Relaxed structures from a DFT study of one added water molecule (whole or as two hydroxyls) in amorphous In-Zn oxide (In:Zn = 5:1)

They can include metastable forms and reference structures, such as a clean host or a free molecule. Learned potentials proposed many of the starting structures, and made any amorphous part.

A periodic cell (H2In60O103Zn12), relaxed in r2SCAN:
177
Lattice="13.3101 0 0 0 13.3101 0 0 0 13.3101" pbc="T T T"
In 2.368 8.741 0.058
O 10.944 9.24 0.092
O 12.066 12.624 0.103
In 12.716 10.4 0.331
O 6.689 0.283 0.467
O 3.581 1.893 0.478
In 5.642 2.146 0.532
In 9.915 2.382 0.529
O 2.807 12.451 0.479
O 5.01 6.897 0.598
Zn 11.097 7.03 0.713
In 8.09 4.991 0.847
O 0.344 1.756 0.889
O 7.932 8.79 0.861
O 9.639 11.962 0.926
In 13.303 3.801 1.047
O 1.956 6.901 1.004
In 5.733 8.906 0.961
In 3.348 5.332 1.126
H 5.706 6.429 1.159
O 7.708 2.985 1.302
O 1.085 9.899 1.438
In 2.124 0.887 1.498
O 3.788 9.299 1.652
In 9.508 10.079 1.723
O 9.538 6.114 1.81
O 11.266 3.431 1.893
In 8.03 13.01 1.888
In 2.949 11.196 2.116
In 11.375 12.826 2.057
O 9.857 1.022 2.167
O 6.789 5.932 2.168
O 11.792 10.796 2.322
O 11.969 6.833 2.513
O 7.721 11.099 2.634
O 5.338 1.93 2.716
O 0.909 4.737 2.721
In 0.727 6.882 2.691
O 1.279 12.503 2.707
In 8.037 7.545 2.762
O 4.126 4.958 2.987
O 6.034 8.611 3.062
In 10.792 5.036 3.201
O 9.632 8.748 3.239
O 2.122 2.017 3.411
In 7.451 2.731 3.355
In 0.28 10.576 3.425
O 4.584 11.823 3.378
O 12.188 0.467 3.729
O 7.485 0.679 3.733
In 10.909 2.126 3.799
In 3.979 3.094 3.831
In 3.907 8.443 3.754
In 5.887 5.688 4.024
O 2.23 7.262 4.038
O 2.332 10.121 3.987
In 5.316 0.299 4.127
O 9.268 3.508 4.114
In 6.373 10.554 4.084
O 13.14 8.644 4.178
In 11.2 8.011 4.327
In 0.854 0.206 4.48
In 0.865 3.537 4.451
O 12.114 3.794 4.545
O 6.206 3.761 4.66
O 7.565 6.855 4.741
O 10.644 6.066 5.005
O 9.707 11.726 5.016
O 4.746 6.878 5.275
O 4.753 9.675 5.298
O 13.174 11.66 5.264
O 6.354 12.302 5.447
O 2.712 13.181 5.352
O 10.136 1.122 5.497
O 4.649 1.781 5.527
In 3.367 11.251 5.516
O 2.715 3.839 5.559
In 1.357 8.412 5.628
In 8.318 13.246 5.603
In 11.383 12.658 5.845
O 0.607 1.871 5.875
Zn 6.225 8.043 5.925
O 7.277 9.722 5.943
O 10.097 8.455 6.058
Zn 9.297 2.944 6.15
Zn 11.739 5.004 6.329
In 8.897 6.52 6.317
In 2.695 1.712 6.389
In 9.274 10.308 6.502
In 3.5 5.592 6.558
O 7.788 1.72 6.705
In 6.088 2.907 6.671
O 1.919 10.2 6.685
O 2.269 7.139 6.905
Zn 13.231 10.464 7.045
O 8.144 4.575 7.124
O 13.031 8.355 7.131
O 10.895 3.389 7.2
O 5.166 4.608 7.323
In 6.277 11.065 7.257
Zn 12.402 2.049 7.362
O 13.281 5.149 7.438
O 11.297 10.833 7.439
O 4.337 11.748 7.494
O 8.229 12.003 7.477
O 11.972 0.192 7.649
O 7.134 7.29 7.551
O 10.419 6.345 7.802
In 11.07 8.387 7.986
O 2.915 1.099 8.292
In 0.783 6.82 8.382
O 9.162 9.402 8.538
Zn 7.771 1.285 8.65
O 5.793 1.678 8.618
In 9.708 4.535 8.645
In 6.528 5.548 8.625
In 2.586 10.463 8.625
O 3.096 5.771 8.836
O 0.071 2.445 9.01
O 0.426 10.946 8.991
In 4.514 13.271 8.978
Zn 12.967 4.281 9.188
O 4.307 9.433 9.212
In 11.975 12.09 9.19
In 7.323 8.477 9.281
O 6.71 10.474 9.308
H 3.23 4.989 9.397
O 1.751 8.452 9.383
O 8.706 2.804 9.636
In 8.67 11.357 9.553
In 1.748 1.747 9.831
O 8.639 0.144 9.9
O 8.331 5.573 9.905
In 3.639 7.604 9.858
O 11.917 8.406 9.9
O 11.164 3.931 10.046
O 3.121 11.974 10.016
O 5.771 7.136 10.071
Zn 5.085 2.644 10.197
O 5.785 4.441 10.275
O 0.321 5.758 10.253
In 10.325 1.874 10.597
O 3.235 2.951 10.57
In 0.341 9.376 10.569
O 10.646 10.973 10.572
O 11.613 0.243 10.739
O 5.618 12.694 10.673
In 4.912 10.678 10.841
O 8.468 8.576 11.097
In 7.646 3.85 11.175
In 10.549 8.838 11.346
O 1.376 0.599 11.492
Zn 8.527 6.688 11.515
In 7.273 0.185 11.722
O 6.408 2.19 11.75
O 3.224 6.765 11.741
O 0.216 11.03 11.833
O 8.291 11.545 11.765
In 11.21 4.827 11.877
In 5.183 5.863 11.866
O 3.048 10.032 11.904
In 2.128 11.961 11.892
In 1.069 6.163 12.156
O 10.379 6.778 12.157
In 10.257 12.352 12.184
O 0.541 8.225 12.336
O 9.322 0.989 12.359
In 12.893 0.959 12.39
O 11.602 2.618 12.4
Zn 3.094 3.141 12.44
O 7.195 5.665 12.439
O 5.864 9.739 12.412
Zn 7.763 9.84 12.44
O 9.311 4.026 12.595
O 4.698 4.238 13.187
O 1.779 4.382 13.189
O 12.555 5.494 13.289

A periodic cell (H2In60O103Zn12), relaxed in HSE06:
177
Lattice="13.3101 0 0 0 13.3101 0 0 0 13.3101" pbc="T T T"
In 2.314 8.786 0.1
O 10.94 9.263 0.091
O 12.043 12.641 0.094
In 12.678 10.451 0.351
O 6.702 0.293 0.469
O 3.603 1.875 0.494
In 5.653 2.143 0.539
In 9.912 2.383 0.535
O 2.754 12.449 0.474
O 5.038 6.909 0.58
Zn 11.086 7.039 0.73
O 0.387 1.792 0.818
In 8.086 4.998 0.853
O 7.91 8.821 0.883
O 9.633 11.964 0.931
In 0.014 3.811 1.049
O 2 6.919 1.019
In 5.708 8.919 0.965
In 3.402 5.367 1.102
H 5.73 6.454 1.144
O 7.706 3.006 1.322
O 1.041 9.918 1.443
In 2.118 0.894 1.492
O 3.773 9.331 1.664
In 9.479 10.097 1.735
O 9.538 6.099 1.822
O 11.273 3.435 1.885
In 8.031 13.017 1.888
In 11.365 12.848 2.049
In 2.948 11.232 2.131
O 9.849 1.029 2.16
O 6.794 5.955 2.167
O 11.791 10.837 2.331
O 11.993 6.831 2.513
O 5.353 1.938 2.722
O 0.882 4.731 2.739
In 0.744 6.854 2.673
O 7.737 11.128 2.673
O 1.292 12.526 2.716
In 8.029 7.556 2.762
O 4.133 4.95 2.971
O 6.022 8.636 3.059
In 10.81 5.029 3.198
O 9.649 8.727 3.201
O 2.128 2.031 3.396
In 7.463 2.732 3.363
In 0.269 10.591 3.434
O 4.602 11.855 3.352
O 12.225 0.53 3.648
O 7.498 0.687 3.733
In 10.913 2.123 3.806
In 3.973 3.091 3.808
In 3.893 8.482 3.751
In 5.887 5.683 4.012
O 2.209 7.329 4.011
O 2.317 10.17 3.985
In 5.341 0.307 4.113
O 9.282 3.488 4.118
In 6.355 10.573 4.083
O 13.104 8.689 4.218
In 11.191 8.008 4.326
In 0.832 0.203 4.485
In 0.87 3.52 4.45
O 12.123 3.788 4.543
O 6.221 3.765 4.654
O 7.57 6.851 4.733
O 10.647 6.067 4.99
O 9.704 11.714 5.061
O 4.751 6.879 5.254
O 4.731 9.706 5.274
O 13.147 11.693 5.26
O 6.362 12.314 5.441
O 2.677 13.169 5.372
O 10.155 1.091 5.494
O 4.64 1.776 5.503
O 2.725 3.833 5.548
In 3.341 11.255 5.539
In 1.326 8.41 5.629
In 8.325 13.241 5.6
O 0.623 1.869 5.869
Zn 6.245 8.031 5.908
O 7.254 9.733 5.943
In 11.365 12.626 5.914
O 10.095 8.455 6.059
Zn 9.302 2.933 6.157
Zn 11.739 4.979 6.316
In 8.903 6.51 6.311
In 2.697 1.698 6.378
In 3.526 5.585 6.536
In 9.256 10.291 6.519
O 7.782 1.72 6.697
In 6.069 2.882 6.654
O 1.912 10.182 6.699
O 2.224 7.077 6.838
O 8.172 4.586 7.132
Zn 13.221 10.449 7.076
O 10.896 3.377 7.212
O 13.024 8.353 7.163
O 5.197 4.602 7.3
In 6.283 11.083 7.253
Zn 12.419 2.036 7.392
O 13.257 5.157 7.446
O 7.147 7.284 7.548
O 11.293 10.845 7.451
O 4.347 11.739 7.498
O 8.224 11.998 7.48
O 11.979 0.181 7.685
O 10.403 6.351 7.803
In 11.061 8.368 7.995
O 2.922 1.105 8.284
In 0.804 6.807 8.36
O 9.161 9.401 8.538
O 5.777 1.655 8.607
In 9.727 4.536 8.648
In 6.554 5.538 8.61
In 2.571 10.438 8.643
Zn 7.761 1.29 8.653
O 3.162 5.799 8.785
O 0.099 2.462 9.021
O 0.412 10.925 9.021
In 4.493 13.251 8.979
Zn 12.968 4.294 9.198
In 11.97 12.076 9.216
H 3.29 5.023 9.345
In 7.324 8.476 9.269
O 4.289 9.434 9.256
O 6.707 10.46 9.292
O 1.761 8.438 9.376
O 8.731 2.793 9.645
In 8.645 11.357 9.56
In 1.758 1.733 9.828
O 8.578 0.126 9.914
O 8.342 5.546 9.907
In 3.655 7.597 9.87
O 11.885 8.427 9.918
O 3.099 11.955 10.014
O 11.166 3.96 10.069
O 5.794 7.127 10.051
Zn 5.098 2.633 10.198
O 0.401 5.762 10.223
O 5.814 4.426 10.255
In 10.324 1.886 10.628
O 3.248 2.886 10.604
In 0.338 9.329 10.576
O 10.615 10.99 10.577
O 11.582 0.245 10.738
O 5.586 12.682 10.678
In 4.884 10.68 10.864
O 8.467 8.568 11.091
In 7.659 3.836 11.171
O 1.32 0.55 11.438
In 10.533 8.855 11.363
Zn 8.54 6.676 11.499
In 7.25 0.173 11.719
O 3.269 6.676 11.695
O 6.422 2.188 11.756
In 5.214 5.831 11.839
O 8.274 11.543 11.775
In 11.19 4.822 11.907
O 3.038 10.036 11.939
O 0.209 10.972 11.85
In 2.097 11.944 11.887
In 1.115 6.134 12.13
O 10.383 6.78 12.177
In 10.224 12.367 12.183
O 0.596 8.168 12.309
O 9.308 0.993 12.365
In 12.879 0.959 12.374
O 11.574 2.596 12.391
O 7.21 5.649 12.435
O 5.843 9.762 12.432
Zn 7.738 9.828 12.43
Zn 3.11 3.141 12.469
O 9.305 4.019 12.608
O 4.728 4.236 13.191
O 1.819 4.407 13.216
O 12.586 5.461 13.257

A periodic cell (H2In60O103Zn12), relaxed in r2SCAN:
177
Lattice="13.3101 0 0 0 13.3101 0 0 0 13.3101" pbc="T T T"
O 12.394 5.565 0.136
O 12.09 12.648 0.115
O 11.063 9.244 0.168
In 2.59 8.743 0.279
In 12.767 10.496 0.391
O 6.661 0.385 0.502
In 5.609 2.289 0.53
O 2.894 12.653 0.512
In 9.823 2.537 0.553
O 3.497 2.276 0.819
In 7.946 5.2 0.771
Zn 11.137 6.974 0.816
O 0.266 1.919 0.913
In 5.797 8.486 0.872
O 8.04 8.828 0.869
O 9.673 11.963 0.918
In 13.263 3.962 1.069
In 3.459 5.555 1.141
O 7.689 3.18 1.33
O 1.177 9.993 1.419
In 2.02 0.975 1.459
O 4.058 9.55 1.604
In 9.6 10.1 1.791
O 9.48 6.148 1.869
O 6.613 6.335 1.924
In 8.06 13.052 1.859
O 11.208 3.48 1.972
O 9.865 1.061 2.132
In 3.001 11.31 2.078
In 11.393 12.856 2.067
O 2.535 7.309 2.188
O 11.849 10.825 2.379
O 5.447 1.937 2.694
O 1.004 4.692 2.712
O 12.025 6.793 2.725
O 7.83 11.173 2.691
O 1.257 12.467 2.728
In 8.089 7.657 2.799
O 4.218 4.864 2.897
O 6.101 8.693 3.026
In 0.796 6.75 3.214
In 10.726 5.087 3.283
O 9.758 8.768 3.322
O 2.036 1.877 3.433
In 7.492 2.768 3.368
In 0.363 10.474 3.473
O 4.535 11.904 3.468
In 3.893 2.986 3.601
In 3.897 8.485 3.566
O 7.565 0.716 3.74
O 12.162 0.474 3.778
In 10.897 2.161 3.788
In 5.92 5.692 3.834
O 2.428 10.048 3.891
In 6.363 10.59 4.01
In 5.43 0.331 4.099
O 9.291 3.559 4.165
In 0.868 3.504 4.423
O 0.025 8.58 4.393
In 0.853 0.185 4.491
In 11.326 8.011 4.46
O 6.275 3.826 4.643
O 12.136 3.822 4.567
O 7.568 6.816 4.676
O 4.652 6.942 4.927
O 9.701 11.79 5.046
O 1.623 6.383 5.12
O 10.706 6.062 5.18
O 2.778 3.713 5.333
O 4.774 9.692 5.292
O 13.128 11.606 5.267
O 4.621 1.739 5.433
In 3.344 11.21 5.444
O 6.387 12.319 5.44
O 10.135 1.182 5.527
O 2.525 13.076 5.622
In 8.314 0.008 5.653
Zn 6.147 8.044 5.796
In 11.391 12.722 5.789
O 0.57 1.887 5.898
O 7.267 9.728 5.86
O 10.073 8.475 6.122
Zn 9.299 3.025 6.185
In 3.393 5.582 6.189
Zn 11.865 4.838 6.316
In 8.926 6.614 6.291
In 1.424 8.113 6.251
In 2.68 1.755 6.38
In 9.193 10.357 6.443
In 5.945 2.921 6.601
O 7.74 1.834 6.684
O 1.906 10.147 6.71
Zn 13.204 10.475 6.982
O 5.151 4.744 7.139
O 8.324 4.734 7.104
In 6.22 11.037 7.186
O 10.927 3.368 7.268
O 3.082 7.311 7.303
O 12.926 8.333 7.266
Zn 12.428 1.96 7.406
O 7.164 7.357 7.427
O 11.273 10.776 7.506
O 4.316 11.814 7.542
O 8.148 12.025 7.5
O 11.958 0.105 7.656
O 13.251 5.041 7.686
H 1.389 4.685 7.841
O 2.383 4.429 7.93
In 10.933 8.696 8.104
O 10.741 6.523 8.184
O 3.115 1.343 8.275
In 6.526 5.595 8.47
O 9.016 9.527 8.509
In 2.511 10.999 8.539
Zn 7.736 1.404 8.637
O 5.798 1.768 8.626
In 9.76 4.642 8.68
H 2.684 4.598 8.838
In 12.91 6.762 8.828
In 4.587 0.052 9.007
O 0.413 10.89 9.002
O 0.14 2.163 9.089
In 11.938 12.056 9.248
Zn 12.9 3.912 9.344
In 3.464 7.562 9.301
In 7.301 8.449 9.265
O 6.517 10.402 9.263
O 3.698 9.609 9.47
O 8.617 2.899 9.613
O 1.334 7.693 9.629
In 8.506 11.395 9.586
O 8.291 5.714 9.818
O 5.608 7.223 9.777
O 8.502 0.201 9.921
In 1.851 1.403 9.895
O 11.987 8.49 10.001
O 2.759 12.546 9.954
O 11.053 3.801 10.081
O 5.801 4.477 10.124
Zn 4.991 2.74 10.188
In 10.166 1.884 10.63
O 13.067 5.441 10.576
In 0.602 9.32 10.641
O 10.562 10.987 10.587
O 3.192 6.008 10.705
O 5.508 12.596 10.732
O 11.507 0.262 10.77
O 3.205 2.702 10.783
In 4.902 10.533 10.944
O 8.507 8.66 11.049
In 7.583 3.957 11.14
Zn 8.555 6.754 11.468
In 10.577 8.884 11.455
In 5.066 5.941 11.632
In 7.17 0.236 11.749
In 1.34 6.169 11.688
O 1.288 0.665 11.75
O 6.354 2.256 11.753
O 0.24 10.957 11.83
O 8.199 11.591 11.781
In 11.266 4.904 11.851
In 2.107 12.06 11.976
O 3.089 10.239 12.081
O 10.365 6.838 12.166
In 10.2 12.395 12.194
O 7.079 5.87 12.323
O 5.94 9.437 12.331
O 9.246 1.037 12.414
In 12.761 1.081 12.433
O 11.487 2.703 12.446
O 0.992 8.067 12.43
Zn 3.078 3.324 12.546
Zn 7.78 9.858 12.49
O 9.213 4.17 12.568
O 4.76 4.375 13.128
O 1.842 4.768 13.223
O 4.248 7.215 13.289

A periodic cell (H2In60O103Zn12), relaxed in HSE06:
177
Lattice="13.3101 0 0 0 13.3101 0 0 0 13.3101" pbc="T T T"
O 10.965 9.539 0.038
O 12.405 5.486 0.128
O 12.067 12.681 0.123
In 2.578 8.772 0.27
In 12.76 10.562 0.385
O 6.665 0.373 0.497
In 5.619 2.258 0.535
O 2.853 12.647 0.511
In 9.835 2.52 0.557
O 3.531 2.234 0.762
In 7.917 5.158 0.787
O 0.325 1.94 0.853
Zn 11.094 6.756 0.871
In 5.773 8.569 0.865
O 8.008 8.829 0.862
O 9.647 11.999 0.944
In 13.291 3.946 1.104
In 3.5 5.59 1.141
O 7.675 3.152 1.344
O 1.151 10.001 1.404
In 2.044 0.986 1.455
O 4.023 9.57 1.608
In 9.563 10.11 1.745
O 9.458 6.071 1.903
In 8.04 13.052 1.872
O 11.222 3.455 1.991
O 6.63 6.288 1.96
O 9.852 1.069 2.146
In 2.983 11.324 2.086
In 11.357 12.851 2.074
O 2.53 7.31 2.202
O 11.853 10.842 2.376
O 5.428 1.929 2.709
O 12.019 6.732 2.731
O 7.801 11.172 2.69
O 1.261 12.475 2.728
O 0.97 4.693 2.757
In 8.068 7.646 2.774
O 4.216 4.858 2.894
O 6.082 8.694 3
In 0.797 6.752 3.236
O 9.76 8.738 3.233
In 10.725 5.035 3.326
O 2.053 1.892 3.415
In 7.489 2.757 3.375
In 0.348 10.46 3.462
O 4.536 11.911 3.457
In 3.899 2.997 3.621
In 3.879 8.485 3.558
O 7.551 0.715 3.747
O 12.157 0.463 3.767
In 10.892 2.134 3.802
In 5.916 5.687 3.846
O 2.406 10.05 3.885
In 6.343 10.59 4.007
In 5.418 0.328 4.108
O 9.29 3.525 4.177
In 0.867 3.471 4.43
In 11.293 7.996 4.416
O 13.289 8.568 4.361
In 0.847 0.162 4.484
O 6.286 3.826 4.641
O 12.139 3.789 4.596
O 7.561 6.838 4.669
O 4.652 6.937 4.922
O 1.662 6.437 5.125
O 9.687 11.779 5.071
O 10.695 6.058 5.182
O 4.753 9.685 5.245
O 2.77 3.715 5.345
O 13.128 11.605 5.258
O 4.624 1.747 5.437
In 3.332 11.193 5.433
O 6.384 12.324 5.437
O 10.134 1.153 5.532
O 2.546 13.067 5.576
In 8.308 0.005 5.655
Zn 6.145 8.045 5.79
In 11.382 12.692 5.791
O 0.592 1.853 5.88
O 7.237 9.745 5.874
O 10.059 8.468 6.094
Zn 9.309 3.008 6.203
In 3.405 5.587 6.197
Zn 11.863 4.84 6.336
In 8.909 6.614 6.272
In 1.441 8.109 6.297
In 2.687 1.725 6.364
In 9.175 10.343 6.449
In 5.946 2.923 6.599
O 7.733 1.835 6.689
O 1.919 10.142 6.721
Zn 13.21 10.476 6.985
O 5.176 4.745 7.142
O 8.347 4.754 7.119
In 6.231 11.068 7.196
O 10.932 3.367 7.285
O 3.1 7.302 7.327
O 12.94 8.336 7.274
Zn 12.441 1.935 7.412
O 7.171 7.352 7.433
O 11.275 10.762 7.489
O 4.325 11.81 7.547
O 8.151 12.026 7.496
O 11.966 0.081 7.642
O 13.262 5.071 7.693
H 1.403 4.713 7.85
O 2.39 4.461 7.939
In 10.938 8.69 8.075
O 10.769 6.531 8.208
O 3.09 1.309 8.258
In 6.538 5.602 8.486
O 9.026 9.521 8.497
In 2.517 10.991 8.548
O 5.775 1.768 8.625
Zn 7.718 1.423 8.654
In 9.77 4.652 8.686
H 2.691 4.635 8.841
In 12.915 6.776 8.847
In 4.578 0.051 9.006
O 0.418 10.902 9.002
O 0.16 2.189 9.073
In 11.934 12.054 9.238
Zn 12.896 3.932 9.33
In 3.474 7.579 9.317
In 7.307 8.461 9.252
O 6.537 10.408 9.256
O 3.713 9.616 9.477
O 8.637 2.893 9.636
O 1.337 7.726 9.613
In 8.512 11.408 9.578
O 8.311 5.695 9.837
O 5.627 7.228 9.778
O 8.465 0.196 9.925
In 1.856 1.428 9.886
O 11.978 8.507 9.995
O 2.781 12.53 9.951
O 11.055 3.812 10.088
O 5.823 4.489 10.136
Zn 5.002 2.754 10.203
O 10.54 11.022 10.534
O 13.088 5.453 10.588
In 0.585 9.32 10.642
In 10.168 1.881 10.655
O 3.213 6.051 10.728
O 5.511 12.604 10.723
O 11.496 0.262 10.762
O 3.205 2.71 10.778
In 4.896 10.562 10.942
O 8.518 8.628 11.03
In 7.597 3.952 11.148
In 10.571 8.899 11.431
Zn 8.59 6.733 11.49
In 5.09 5.955 11.643
In 7.178 0.229 11.749
O 1.253 0.637 11.688
In 1.362 6.162 11.7
O 6.37 2.259 11.768
In 11.275 4.888 11.844
O 0.263 10.953 11.829
O 8.214 11.586 11.778
In 2.11 12.065 11.962
O 3.102 10.26 12.087
O 10.403 6.853 12.224
In 10.198 12.372 12.202
O 7.099 5.852 12.335
O 5.931 9.484 12.327
O 9.25 1.022 12.419
In 12.761 1.076 12.419
O 11.471 2.675 12.436
O 1.022 8.058 12.412
Zn 3.099 3.351 12.547
Zn 7.782 9.839 12.45
O 9.219 4.16 12.59
O 4.765 4.404 13.13
O 1.873 4.8 13.25
O 4.277 7.249 13.307
